Relaxed structures from a DFT study of the aqueous cleavage of the Ge-Sn bond of GeH3-SnH3 (a cluster model of GeSn) by HF; 3 further explicit waters

They can include metastable forms and fragments. Learned potentials proposed many of the starting structures.

The reactants' complex (1 F, 1 Ge, 13 H, 3 O and 1 Sn atoms, singlet), relaxed in B3LYP-D4 in a continuum of water:
19
pbc="F F F"
Ge -1.072 -1.896 -0.535
Sn -2.184 0.359 -1.244
F 1.277 -0.212 2.638
O 2.547 -0.8 0.207
O 1.49 1.583 -0.696
O 0.181 1.694 1.635
H 0.184 -2.18 -1.385
H -0.651 -1.859 0.947
H -2.052 -3.072 -0.727
H -1.146 1.27 -2.268
H -3.653 0.095 -2.094
H -2.542 1.328 0.131
H 0.776 0.588 2.242
H 2.103 -1.549 -0.22
H 2.141 -0.744 1.096
H 1.895 0.701 -0.503
H 0.871 1.427 -1.427
H -0.765 1.533 1.476
H 0.6 1.733 0.727

The products' complex (1 F, 1 Ge, 13 H, 3 O and 1 Sn atoms, singlet), relaxed in B3LYP-D4 in a continuum of water:
19
pbc="F F F"
Ge -0.183 -2.362 -0.856
Sn -0.678 2.577 -0.725
F 0.888 -3.407 -1.967
O 0.234 0.194 2.239
O 2.386 0.158 0.503
O -1.576 -1.054 0.65
H 0.122 -1.001 -1.478
H 0.484 -2.714 0.473
H -1.53 -3.008 -1.181
H -2.002 1.512 -0.939
H 0.745 1.847 -1.338
H -0.478 2.924 0.939
H -0.976 4.03 -1.581
H 2.033 0.657 -0.253
H 1.03 0.187 1.654
H -0.954 -0.569 1.255
H 2.491 -0.746 0.166
H -2.02 -0.354 0.144
H -0.016 1.13 2.294

An intermediate (1 F, 1 Ge, 13 H, 3 O and 1 Sn atoms, singlet), relaxed in B3LYP-D4 in a continuum of water:
19
pbc="F F F"
Ge -1.457 0.903 -0.846
Sn 0.826 0.677 -3.657
F -2.466 0.862 0.898
O 1.255 -0.094 1.921
O 1.428 -1.406 -0.238
O -1.074 -0.227 2.743
H -1.491 -0.623 -0.913
H -0.291 1.623 -0.168
H -2.583 1.719 -1.489
H 1.858 0.192 -2.249
H 0.237 -1.016 -3.818
H -0.582 0.992 -2.438
H 2.199 -1.996 -0.246
H 1.853 -0.495 2.576
H 0.244 -0.155 2.297
H 1.342 -0.636 1.036
H 1.545 -0.818 -1.025
H -1.66 0.216 2.056
H -1.182 0.284 3.56

An intermediate (1 F, 1 Ge, 13 H, 3 O and 1 Sn atoms, singlet), relaxed in B3LYP-D4 in a continuum of water:
19
pbc="F F F"
Ge -1.462 1.026 1.093
Sn 2.521 -2.377 0.459
F 0.218 1.933 1.01
O 0.748 -0.262 -2.393
O -3.57 -0.048 1.273
O 1.932 1.19 -0.689
H -1.179 0.255 2.378
H -2.318 2.287 1.159
H -1.333 0.301 -0.242
H 3.201 -0.681 0.291
H 0.957 -1.693 1.039
H 1.916 -2.325 -1.257
H 1.26 1.51 -0.001
H -0.207 -0.285 -2.213
H 1.093 -1.114 -2.029
H -3.492 -1.016 1.257
H -4.158 0.165 0.529
H 1.399 0.677 -1.425
H 2.474 0.456 -0.241
